Relaxed structures from a DFT study of interstitial H in amorphous In-Ga-Zn oxide (In:Ga:Zn = 4:2:3)

They can include metastable forms and reference structures, such as a clean host or a free molecule. Learned potentials proposed many of the starting structures, and made any amorphous part.

A periodic cell (Ga16HIn32O96Zn24, charge +1), relaxed in r2SCAN:
169
Lattice="13.0016 0 0 0 13.0016 0 0 0 13.0016" pbc="T T T"
Ga 11.251 10.193 0.02
O 7.857 8.657 0.207
In 7.534 10.708 0.213
In 5.249 1.927 0.296
O 1.359 12.592 0.574
O 9.622 6.281 0.738
O 12.311 1.749 0.833
O 3.317 2.479 0.777
O 4.509 7.895 0.847
Zn 9.481 4.351 0.912
O 5.745 5.013 0.987
O 11.114 11.917 0.952
Ga 2.233 3.898 1.071
Ga 4.251 9.691 1.19
O 2.878 5.562 1.289
O 12.562 7.15 1.357
Zn 1.462 6.89 1.489
O 10.63 9.341 1.541
O 5.744 10.707 1.546
Zn 12.631 12.942 1.453
Ga 4.514 6.254 1.658
O 6.093 1.118 1.942
In 8.827 7.787 1.925
O 8.186 11.759 1.927
In 8.124 1.007 1.979
Ga 12.527 3.071 2.08
O 11.054 4.169 2.14
O 2.905 10.362 2.21
Zn 4.999 12.539 2.171
O 8.337 3.278 2.252
Zn 2.041 12.068 2.301
O 1.153 3.76 2.547
Ga 11.954 8.414 2.495
Zn 9.902 11.014 2.481
In 6.713 4.521 2.897
O 7.53 6.505 2.934
O 3.33 0.209 3.082
O 2.188 7.48 3.238
O 9.669 0.886 3.306
O 8.575 9.377 3.345
O 0.32 12.426 3.325
Zn 11.106 5.708 3.382
O 4.887 6.155 3.448
O 0.068 9.526 3.416
Zn 2.045 9.317 3.547
In 6.959 10.694 3.5
O 10.665 7.595 3.561
In 10.039 2.939 3.725
Zn 3.812 1.982 3.764
O 5.282 3.2 3.85
O 12.244 2.462 3.86
O 5.561 12.096 4.06
Ga 12.492 11.042 4.265
O 10.659 11.119 4.315
O 12.766 5.743 4.408
Zn 0.501 1.018 4.467
O 9.871 4.814 4.608
In 6.456 7.186 4.585
O 6.02 9.23 4.649
In 0.809 3.968 4.702
In 3.261 6.583 4.706
O 2.03 2.252 4.808
In 9.745 8.813 5.04
In 3.657 12.214 5.001
O 6.919 4.779 5.098
O 2.897 10.184 5.157
O 7.972 12 5.158
In 9.923 12.967 5.224
O 4.481 1.152 5.538
Ga 5.926 3.214 5.592
Zn 6.298 0.123 5.69
O 9.948 2.093 5.688
H 8.109 11.208 5.741
O 2.254 5.168 5.763
Ga 8.587 5.271 5.789
O 8.361 7.17 5.794
O 12.165 0.412 5.928
O 4.754 7.31 6.018
O 0.026 10.759 6.016
In 12.686 6.84 6.062
O 2.002 12.859 6.238
In 4.883 9.573 6.347
O 6.943 1.871 6.502
O 11.313 8.345 6.478
Ga 11.587 2.103 6.59
O 12.825 3.404 6.564
Ga 1.836 9.784 6.64
O 8.762 9.863 6.568
In 2.853 1.749 6.717
O 1.329 7.981 6.696
O 5.088 11.719 6.77
Ga 0.435 12.361 7.041
O 4.87 3.527 7.085
Zn 3.307 4.618 7.238
O 9.491 0.009 7.401
O 8.671 4.378 7.351
In 8.783 2.283 7.521
In 8.095 8.188 7.688
O 3.312 9.495 7.786
Zn 5.259 7.041 7.94
In 12.104 9.717 7.862
Zn 9.075 11.228 7.854
O 12.794 5.989 8.02
O 6.108 8.959 7.968
O 2.153 3.154 8.151
O 1.072 10.678 8.162
O 10.799 2.24 8.273
O 7.021 6.535 8.376
Ga 4.826 12.442 8.443
O 3.802 0.978 8.501
In 0.246 3.976 8.541
O 3.669 6.123 8.502
O 12.98 0.249 8.567
In 5.672 2.333 8.674
In 1.683 7.169 8.665
O 10.865 11.007 8.958
O 6.307 0.327 9.11
In 10.924 0.325 9.131
O 9.686 8.177 9.071
In 8.048 5.074 9.299
O 12.78 8.345 9.349
O 7.621 2.944 9.409
In 11.286 6.834 9.383
Ga 2.586 10.265 9.395
O 8.055 10.602 9.425
O 10.023 5.296 9.682
O 4.369 11.137 9.713
Zn 2.796 2.141 9.787
In 6.101 9.841 9.865
O 4.319 3.364 10.016
O 1.715 5.353 9.96
Ga 3.558 5.031 10.058
O 2.359 8.537 10.184
Zn 7.601 12.431 10.232
O 12.439 3.461 10.329
Zn 0.713 12.767 10.283
O 9.183 0.534 10.421
In 9.801 9.768 10.39
O 1.817 11.329 10.701
O 5.623 8.27 11.044
O 1.71 1.345 11.11
Zn 10.947 4.428 11.073
O 11.912 0.42 11.15
O 7.311 5.664 11.314
O 12.114 6.241 11.338
In 8.295 2.348 11.372
In 0.312 8.478 11.422
O 6.517 11.322 11.509
O 4.331 5.73 11.562
Zn 0.905 5.503 11.741
O 11.092 8.733 11.742
Zn 4.547 11.622 11.701
In 3.685 7.86 11.816
In 12.942 2.235 11.884
O 6.381 3.034 12.04
Zn 7.137 7.448 11.964
Ga 5.9 4.838 12.135
O 9.573 10.942 12.118
O 9.83 3.433 12.225
In 10.213 12.994 12.332
O 1.693 7.254 12.453
O 3.576 10.053 12.481
Zn 1.775 10.939 12.612
O 4.337 0.102 12.84
Zn 2.554 0.899 12.845
O 0.909 3.918 12.786
O 0.102 10.012 12.801
O 8.479 0.929 12.948
Zn 11.17 6.935 12.902

A periodic cell (Ga16HIn32O96Zn24, charge +1), relaxed in HSE06:
169
Lattice="13.0016 0 0 0 13.0016 0 0 0 13.0016" pbc="T T T"
Ga 11.247 10.189 0.018
In 5.202 1.926 0.2
In 7.513 10.704 0.234
O 7.826 8.664 0.25
O 1.413 12.599 0.575
O 12.339 1.765 0.83
O 3.302 2.459 0.812
O 9.624 6.296 0.765
O 4.47 7.913 0.849
Zn 9.477 4.359 0.918
O 11.131 11.922 0.926
O 5.765 5.063 0.987
Ga 2.22 3.887 1.083
Ga 4.24 9.71 1.192
O 2.876 5.55 1.288
O 12.577 7.186 1.356
Zn 12.661 12.941 1.409
Zn 1.473 6.896 1.494
Ga 4.503 6.263 1.648
O 10.638 9.352 1.551
O 5.724 10.727 1.577
O 6.082 1.042 1.782
In 8.811 7.784 1.937
O 8.18 11.746 1.935
In 8.103 1.029 1.955
Ga 12.516 3.079 2.089
O 11.039 4.165 2.158
O 2.883 10.351 2.203
O 8.31 3.284 2.253
Zn 2.062 12.076 2.312
Zn 5.065 12.531 2.319
Ga 11.95 8.422 2.508
Zn 9.916 11.032 2.473
O 1.139 3.767 2.561
In 6.698 4.527 2.901
O 7.531 6.505 2.958
O 3.369 0.171 3.129
O 9.59 0.911 3.329
O 2.193 7.472 3.261
O 0.33 12.429 3.309
Zn 11.103 5.692 3.431
O 4.891 6.153 3.433
O 8.591 9.354 3.369
O 0.064 9.531 3.427
In 6.995 10.678 3.537
O 10.682 7.59 3.579
Zn 2.044 9.313 3.554
In 10.019 2.936 3.733
Zn 3.792 1.979 3.802
O 5.313 3.15 3.843
O 12.225 2.472 3.859
O 5.602 12.074 4.14
Ga 12.498 11.055 4.261
O 10.677 11.178 4.292
Zn 0.46 1.024 4.446
O 12.755 5.717 4.475
O 9.845 4.794 4.62
In 6.45 7.186 4.585
In 0.81 3.954 4.725
In 3.277 6.555 4.693
O 6.03 9.224 4.665
O 2.006 2.224 4.824
O 6.903 4.767 5.09
In 9.736 8.757 5.059
In 3.673 12.212 5.06
O 2.901 10.19 5.165
O 8.004 11.949 5.178
In 9.914 12.974 5.224
O 4.467 1.156 5.574
Ga 5.944 3.183 5.592
Zn 6.33 0.099 5.736
O 9.968 2.083 5.695
O 2.319 5.11 5.727
H 8.162 11.157 5.749
Ga 8.559 5.254 5.793
O 8.351 7.152 5.81
O 12.181 0.422 5.926
O 4.757 7.303 6
O 0.022 10.761 6.013
In 12.688 6.848 6.094
O 2.027 12.831 6.303
O 6.993 1.845 6.44
In 4.894 9.566 6.357
O 11.323 8.345 6.495
Ga 11.59 2.093 6.616
O 12.834 3.387 6.595
Ga 1.844 9.771 6.64
O 8.778 9.825 6.573
In 2.831 1.728 6.736
O 1.331 7.97 6.717
O 5.089 11.71 6.789
Ga 0.423 12.352 7.028
O 4.937 3.522 7.114
Zn 3.35 4.592 7.237
O 8.638 4.359 7.35
O 9.501 12.982 7.392
In 8.778 2.28 7.506
In 8.098 8.171 7.702
O 3.32 9.486 7.776
Zn 5.266 7.023 7.918
In 12.117 9.714 7.875
Zn 9.083 11.199 7.854
O 12.806 5.994 8.036
O 6.12 8.947 7.967
O 2.171 3.153 8.149
O 1.07 10.643 8.154
O 10.765 2.216 8.279
O 7.024 6.528 8.379
O 3.809 0.986 8.513
In 0.284 3.994 8.547
O 3.672 6.111 8.496
Ga 4.825 12.452 8.451
O 12.926 0.195 8.557
In 5.663 2.34 8.723
In 1.694 7.172 8.678
O 10.861 10.977 8.961
O 6.317 0.337 9.08
In 10.891 0.311 9.13
O 9.674 8.173 9.09
In 8.043 5.068 9.297
O 7.614 2.948 9.422
In 11.285 6.845 9.388
O 12.778 8.341 9.362
Ga 2.589 10.26 9.384
O 8.048 10.595 9.433
O 10.014 5.32 9.643
O 4.389 11.111 9.675
Zn 2.816 2.127 9.811
In 6.103 9.835 9.855
O 4.315 3.374 10.037
O 1.73 5.365 9.963
Ga 3.57 5.045 10.065
O 2.37 8.539 10.178
Zn 7.578 12.426 10.233
O 12.434 3.496 10.313
Zn 0.69 12.779 10.273
O 9.161 0.527 10.425
In 9.799 9.768 10.393
O 1.84 11.36 10.666
Zn 10.922 4.445 11.033
O 11.877 0.441 11.144
O 1.617 1.391 11.066
O 5.614 8.3 11.057
O 7.316 5.696 11.304
O 12.107 6.262 11.341
In 8.304 2.353 11.38
In 0.289 8.458 11.429
O 6.521 11.306 11.526
O 4.351 5.752 11.557
Zn 0.896 5.503 11.736
O 11.075 8.733 11.748
Zn 4.546 11.632 11.661
In 3.681 7.879 11.817
In 12.892 2.269 11.872
Zn 7.125 7.473 11.97
O 6.418 3.073 12.072
Ga 5.924 4.866 12.143
O 9.568 10.93 12.119
O 9.815 3.471 12.208
O 4.286 0.36 12.281
In 10.205 12.968 12.315
O 1.694 7.266 12.441
O 3.587 10.092 12.483
Zn 1.769 10.954 12.571
O 0.09 10.034 12.738
Zn 2.518 0.937 12.765
O 0.909 3.92 12.786
Zn 11.169 6.947 12.923
O 8.534 0.958 12.956

A periodic cell (Ga16In32O96Zn24), relaxed in r2SCAN:
168
Lattice="13.0016 0 0 0 13.0016 0 0 0 13.0016" pbc="T T T"
O 0.118 9.997 0.017
In 5.234 1.916 0.205
O 7.83 8.667 0.257
In 7.517 10.716 0.253
O 1.416 12.633 0.558
O 9.664 6.32 0.714
O 12.333 1.729 0.778
O 3.32 2.448 0.815
O 4.486 7.911 0.813
Zn 9.486 4.392 0.878
O 11.097 11.92 0.921
Ga 2.238 3.899 1.005
O 5.751 5.069 0.979
Ga 4.231 9.707 1.129
O 2.872 5.58 1.194
Zn 1.472 6.938 1.409
O 12.563 7.118 1.372
O 5.656 10.809 1.366
Zn 12.647 12.914 1.399
O 10.613 9.326 1.502
Ga 4.488 6.278 1.653
O 6.061 1.072 1.847
In 8.84 7.79 1.932
In 8.099 1.013 1.955
Ga 12.525 3.035 2.041
O 8.159 11.741 2.007
O 11.054 4.138 2.103
O 2.821 10.343 2.092
O 8.325 3.288 2.212
Zn 2.07 12.1 2.305
Zn 5.13 12.455 2.287
Zn 9.926 11.02 2.447
O 1.132 3.785 2.466
Ga 11.958 8.425 2.461
In 6.714 4.529 2.867
O 7.54 6.502 2.933
O 3.42 0.147 3.08
O 2.231 7.492 3.172
O 9.643 0.901 3.276
Zn 11.141 5.693 3.324
O 0.339 12.422 3.286
O 4.87 6.152 3.439
O 8.656 9.359 3.401
O 0.042 9.526 3.424
O 10.678 7.567 3.516
Zn 2.014 9.326 3.488
Zn 3.867 1.945 3.711
In 10.04 2.933 3.689
O 12.268 2.424 3.817
O 5.337 3.162 3.822
In 7.226 10.771 3.876
O 5.617 12.016 4.118
Ga 12.482 11.065 4.251
O 10.661 11.193 4.267
O 12.782 5.722 4.365
Zn 0.544 0.99 4.468
In 0.828 3.948 4.625
O 9.881 4.806 4.562
In 6.47 7.149 4.599
O 2.083 2.26 4.729
In 3.239 6.617 4.704
O 6.118 9.209 4.707
In 3.689 12.181 5.027
O 6.917 4.786 5.089
In 9.795 8.689 5.071
O 2.894 10.161 5.106
In 9.879 12.973 5.211
O 7.963 12.088 5.432
O 4.516 1.116 5.51
Ga 5.922 3.238 5.585
Zn 6.324 0.167 5.738
O 9.943 2.092 5.661
O 2.233 5.166 5.717
Ga 8.61 5.228 5.774
O 8.38 7.112 5.803
O 12.171 0.39 5.903
O 4.763 7.285 6.004
O 12.999 10.744 6.002
In 12.745 6.737 6.073
O 1.969 12.9 6.129
In 4.923 9.541 6.347
Ga 11.601 2.082 6.525
O 12.822 3.404 6.483
O 11.39 8.242 6.481
O 6.915 1.941 6.581
O 1.414 7.892 6.633
Ga 1.877 9.704 6.602
In 2.877 1.774 6.661
O 9.016 9.694 6.689
O 5.058 11.684 6.791
O 4.772 3.485 7.022
Ga 0.465 12.336 7.019
Zn 3.235 4.61 7.227
O 8.691 4.34 7.333
Zn 8.512 11.383 7.363
O 9.466 0.047 7.461
In 8.824 2.256 7.544
In 8.138 8.126 7.726
O 3.359 9.421 7.74
In 12.077 9.72 7.804
Zn 5.258 7.015 7.933
O 12.814 5.942 8.041
O 6.145 8.921 7.968
O 2.102 3.128 8.122
O 1.166 10.664 8.079
O 10.884 2.211 8.235
O 7.016 6.473 8.341
O 3.769 0.958 8.442
In 0.162 3.895 8.502
O 3.683 6.069 8.485
Ga 4.78 12.428 8.451
O 0.025 0.194 8.56
In 5.67 2.324 8.624
In 1.683 7.096 8.652
O 11.072 11.025 9.046
O 6.283 0.311 9.063
In 10.932 0.25 9.073
O 9.623 8.12 9.223
O 8.022 10.703 9.235
In 8.09 5.062 9.291
O 12.839 8.338 9.287
Ga 2.602 10.2 9.347
O 7.615 2.942 9.404
In 11.311 6.864 9.454
O 10.08 5.254 9.584
Zn 2.768 2.077 9.749
O 4.288 11.123 9.71
In 6.122 9.863 9.832
O 4.293 3.308 9.984
O 1.729 5.335 9.977
Ga 3.555 4.983 10.052
O 2.461 8.464 10.098
Zn 7.623 12.451 10.16
O 12.395 3.413 10.3
In 9.8 9.893 10.265
Zn 0.629 12.591 10.303
O 9.188 0.559 10.399
O 1.454 10.918 10.712
O 1.647 1.218 11.011
O 5.654 8.3 11.036
O 11.898 0.365 11.133
Zn 10.932 4.425 11.067
O 7.359 5.705 11.307
In 0.451 8.819 11.302
In 8.287 2.339 11.363
O 12.036 6.134 11.356
O 4.369 5.725 11.518
O 6.574 11.301 11.464
O 11.209 8.824 11.632
Zn 0.88 5.582 11.728
Zn 4.639 11.603 11.74
In 12.95 2.2 11.821
In 3.705 7.836 11.771
Zn 7.179 7.489 11.953
O 6.419 3.09 12.06
Ga 5.947 4.886 12.135
O 9.54 10.924 12.087
O 9.805 3.436 12.212
O 4.316 0.354 12.252
In 10.189 12.976 12.291
O 1.652 7.363 12.384
O 3.565 10.082 12.408
Zn 2.552 0.941 12.748
O 0.99 3.894 12.656
Zn 1.789 10.928 12.712
O 8.452 0.894 12.93
Zn 11.225 7.015 12.872
Ga 11.255 10.187 12.991

A periodic cell (Ga16HIn32O96Zn24, charge -1), relaxed in r2SCAN:
169
Lattice="13.0016 0 0 0 13.0016 0 0 0 13.0016" pbc="T T T"
Ga 11.315 10.207 0.026
In 5.239 1.961 0.173
O 7.819 8.65 0.229
In 7.564 10.693 0.201
O 1.423 12.661 0.592
O 9.695 6.284 0.701
O 12.355 1.741 0.753
O 3.334 2.456 0.831
Zn 9.498 4.36 0.841
O 4.407 7.945 0.9
O 11.118 11.952 0.931
Ga 2.245 3.909 0.987
O 5.765 5.103 1.003
O 2.877 5.586 1.219
Ga 4.245 9.753 1.17
Zn 1.464 6.933 1.443
O 12.561 7.125 1.415
O 5.718 10.814 1.403
Zn 12.653 12.94 1.437
O 10.641 9.368 1.525
Ga 4.49 6.291 1.691
O 6.063 1.078 1.801
In 8.1 1.016 1.936
In 8.817 7.774 1.872
Ga 12.525 3.018 2.039
O 8.185 11.753 1.96
O 11.039 4.1 2.103
O 8.329 3.287 2.195
O 2.911 10.376 2.243
Zn 5.084 12.495 2.249
Zn 2.039 12.077 2.334
O 1.113 3.81 2.427
Ga 11.932 8.421 2.507
Zn 9.942 11.048 2.454
In 6.749 4.553 2.872
O 7.529 6.531 2.955
O 3.392 0.183 3.056
O 2.168 7.486 3.219
O 9.627 0.906 3.279
Zn 11.088 5.69 3.29
O 0.318 12.366 3.331
O 10.565 7.539 3.42
O 8.593 9.369 3.364
O 4.843 6.169 3.479
Zn 2.009 9.322 3.545
O 0.028 9.502 3.496
Zn 3.879 1.973 3.683
In 10.04 2.937 3.701
In 7.127 10.769 3.745
O 12.294 2.384 3.805
O 5.385 3.156 3.806
O 5.578 12.059 4.087
O 12.727 5.664 4.328
O 10.656 11.171 4.29
Ga 12.476 11.025 4.367
Zn 0.56 0.96 4.51
O 9.816 4.825 4.539
In 0.812 3.937 4.607
In 6.448 7.18 4.616
O 2.135 2.337 4.68
In 3.209 6.656 4.748
O 6.063 9.239 4.701
In 9.682 8.662 5.009
In 3.641 12.199 5.01
O 6.912 4.828 5.108
O 2.878 10.18 5.179
In 9.887 12.974 5.2
O 7.929 12.062 5.358
O 4.496 1.118 5.504
Ga 5.941 3.266 5.569
Zn 6.302 0.187 5.662
O 9.965 2.11 5.657
O 2.188 5.187 5.737
Ga 8.602 5.285 5.799
O 12.106 0.337 5.917
O 8.342 7.177 5.871
O 1.829 0.012 5.954
In 12.827 6.756 5.989
O 4.767 7.284 6.021
O 11.427 8.237 6.117
O 12.943 10.684 6.179
In 4.851 9.526 6.366
O 6.919 1.944 6.529
O 12.864 3.312 6.499
O 1.487 7.897 6.494
In 2.848 1.811 6.617
Ga 11.6 2.03 6.581
Ga 1.829 9.731 6.67
O 9.235 9.762 6.805
O 4.962 11.666 6.777
O 4.785 3.511 6.999
Ga 0.499 12.322 7.068
Zn 3.258 4.655 7.215
Zn 8.356 11.436 7.223
O 8.72 4.36 7.338
O 9.428 0.042 7.396
In 8.807 2.267 7.506
In 11.43 9.628 7.65
O 3.311 9.143 7.828
O 12.904 5.958 7.949
Zn 5.323 7.053 7.931
In 8.233 8.168 7.925
O 6.202 8.995 7.91
O 1.67 11.058 7.972
O 2.155 3.166 8.113
O 10.815 2.18 8.259
O 7.069 6.488 8.331
O 3.664 0.944 8.394
Ga 4.715 12.447 8.421
In 0.252 3.948 8.474
O 3.763 6.077 8.489
O 12.946 0.2 8.556
In 5.638 2.375 8.61
In 1.852 7.256 8.586
H 7.639 11.202 8.743
O 10.221 8.239 8.785
In 10.857 0.199 9.059
O 6.161 0.399 9.073
O 10.917 11.011 9.136
O 12.992 8.423 9.178
In 8.106 5.054 9.3
O 7.61 2.939 9.38
In 11.571 6.806 9.418
Ga 2.668 10.242 9.365
O 10.065 5.429 9.636
Zn 2.76 2.071 9.742
O 4.341 11.121 9.698
O 1.759 5.423 9.927
In 6.108 9.755 9.863
O 4.279 3.308 9.983
Zn 7.57 12.448 9.969
Ga 3.57 5.003 10.057
O 8.008 8.835 10.11
O 12.405 3.447 10.239
O 2.482 8.535 10.205
Zn 0.605 12.617 10.271
O 9.119 0.504 10.371
In 9.872 9.659 10.403
O 1.451 10.963 10.682
O 1.638 1.224 11.014
Zn 10.92 4.443 11.014
O 11.867 0.402 11.116
O 5.492 8.265 11.084
In 0.501 8.861 11.244
In 8.278 2.322 11.337
O 7.37 5.725 11.264
O 12.09 6.096 11.364
O 6.649 11.296 11.365
O 4.344 5.681 11.571
Zn 7.307 7.635 11.64
Zn 0.942 5.594 11.707
O 11.282 8.751 11.704
Zn 4.704 11.63 11.711
In 12.93 2.228 11.782
In 3.657 7.805 11.864
O 6.451 3.141 12.07
O 9.61 10.896 12.11
O 4.33 0.375 12.241
O 9.821 3.418 12.159
Ga 5.985 4.957 12.156
In 10.185 12.952 12.271
O 1.623 7.364 12.423
O 3.581 10.191 12.476
O 1.059 3.884 12.585
Zn 1.803 11.009 12.659
Zn 2.558 0.956 12.754
O 8.477 0.909 12.917
Zn 11.277 6.978 12.888
O 0.162 10.034 12.979

A periodic cell (Ga16HIn32O96Zn24, charge -1), relaxed in HSE06:
169
Lattice="13.0016 0 0 0 13.0016 0 0 0 13.0016" pbc="T T T"
Ga 11.312 10.202 0.019
In 5.229 1.953 0.166
O 7.821 8.653 0.239
In 7.551 10.68 0.205
O 1.441 12.661 0.596
O 9.694 6.3 0.702
O 12.38 1.759 0.755
O 3.333 2.473 0.791
Zn 9.505 4.373 0.842
O 4.393 7.947 0.897
O 11.127 11.959 0.901
Ga 2.233 3.909 0.992
O 5.783 5.114 0.998
O 2.881 5.578 1.232
Ga 4.233 9.758 1.168
Zn 1.487 6.95 1.448
O 12.584 7.162 1.412
O 5.703 10.819 1.379
Zn 12.662 12.945 1.417
O 10.646 9.385 1.529
Ga 4.498 6.289 1.668
O 6.077 1.072 1.771
In 8.102 1.032 1.917
In 8.811 7.77 1.87
O 8.176 11.746 1.951
Ga 12.527 3.027 2.05
O 11.041 4.107 2.117
O 8.321 3.305 2.202
O 2.898 10.37 2.238
Zn 2.048 12.086 2.342
Zn 5.106 12.496 2.267
O 1.122 3.798 2.446
Zn 9.951 11.074 2.431
Ga 11.928 8.433 2.508
In 6.741 4.555 2.877
O 7.538 6.53 2.965
O 3.407 0.172 3.081
O 2.187 7.489 3.242
O 9.591 0.936 3.283
Zn 11.106 5.684 3.333
O 0.319 12.372 3.327
O 10.566 7.532 3.402
O 8.587 9.351 3.374
O 4.869 6.169 3.453
O 0.015 9.511 3.507
Zn 2 9.326 3.553
Zn 3.862 1.97 3.732
In 10.032 2.947 3.7
O 12.283 2.402 3.811
O 5.379 3.152 3.819
In 7.155 10.774 3.767
O 5.586 12.043 4.098
O 10.654 11.232 4.258
O 12.737 5.665 4.386
Ga 12.463 11.041 4.363
Zn 0.536 0.957 4.518
In 0.811 3.934 4.629
O 9.82 4.818 4.561
In 6.454 7.193 4.601
O 2.105 2.317 4.713
In 3.247 6.613 4.717
O 6.087 9.244 4.716
In 9.653 8.6 4.995
In 3.646 12.187 5.022
O 6.916 4.817 5.095
O 2.869 10.18 5.187
In 9.88 12.995 5.189
O 7.939 12.069 5.347
O 4.473 1.108 5.531
Ga 5.952 3.262 5.575
Zn 6.299 0.189 5.657
O 9.964 2.114 5.653
O 2.246 5.157 5.707
Ga 8.59 5.272 5.802
O 12.105 0.355 5.915
O 8.328 7.159 5.879
In 12.814 6.773 6.029
O 4.779 7.283 5.993
O 1.828 12.977 5.974
O 11.402 8.233 6.098
O 12.868 10.697 6.184
In 4.884 9.531 6.373
O 6.938 1.933 6.5
O 12.857 3.309 6.515
In 2.815 1.766 6.636
Ga 11.59 2.033 6.583
O 1.458 7.892 6.581
Ga 1.873 9.701 6.694
O 9.209 9.747 6.772
O 4.969 11.665 6.777
O 4.833 3.518 7.025
Ga 0.481 12.293 7.068
Zn 3.276 4.631 7.216
Zn 8.352 11.44 7.208
O 8.693 4.347 7.339
O 9.431 0.04 7.381
In 8.801 2.264 7.492
In 11.328 9.684 7.563
O 3.36 9.17 7.816
Zn 5.326 7.039 7.906
In 8.236 8.163 7.939
O 6.222 8.994 7.915
O 12.876 5.939 7.959
O 1.63 11.006 7.979
O 2.151 3.154 8.101
O 10.792 2.17 8.253
O 7.076 6.493 8.341
O 3.647 0.925 8.401
Ga 4.721 12.449 8.418
In 0.258 3.947 8.472
O 3.759 6.072 8.485
O 12.919 0.166 8.55
In 5.641 2.385 8.626
In 1.839 7.235 8.637
H 7.608 11.2 8.733
O 10.242 8.259 8.76
In 10.842 0.201 9.052
O 6.158 0.415 9.055
O 10.878 11.012 9.103
In 8.103 5.052 9.296
O 0.031 8.338 9.276
O 7.605 2.946 9.388
In 11.565 6.815 9.43
Ga 2.68 10.243 9.368
O 10.051 5.456 9.62
Zn 2.763 2.068 9.74
O 4.358 11.121 9.689
O 1.773 5.411 9.932
In 6.122 9.753 9.86
O 4.276 3.31 9.975
Zn 7.556 12.461 9.973
Ga 3.585 5.009 10.057
O 8.03 8.845 10.101
O 12.41 3.44 10.228
O 2.529 8.542 10.197
Zn 0.594 12.62 10.271
O 9.11 0.512 10.37
In 9.892 9.658 10.395
O 1.466 10.97 10.677
O 1.619 1.239 11.011
Zn 10.913 4.444 10.98
O 11.85 0.416 11.111
O 5.511 8.289 11.097
In 8.281 2.331 11.342
O 7.366 5.722 11.254
In 0.523 8.848 11.264
O 12.074 6.084 11.37
O 6.657 11.289 11.366
O 4.363 5.69 11.561
Zn 7.32 7.638 11.635
Zn 0.93 5.593 11.7
O 11.276 8.756 11.703
Zn 4.71 11.628 11.711
In 12.924 2.238 11.781
In 3.679 7.816 11.856
O 6.446 3.13 12.076
O 9.799 3.45 12.141
O 9.613 10.892 12.097
O 4.332 0.381 12.221
Ga 5.995 4.95 12.154
In 10.179 12.936 12.249
O 1.649 7.363 12.41
O 3.58 10.194 12.476
O 1.035 3.892 12.603
Zn 2.559 0.957 12.736
Zn 1.8 11.012 12.652
O 8.517 0.933 12.918
Zn 11.285 6.983 12.897
O 0.158 10.035 12.957
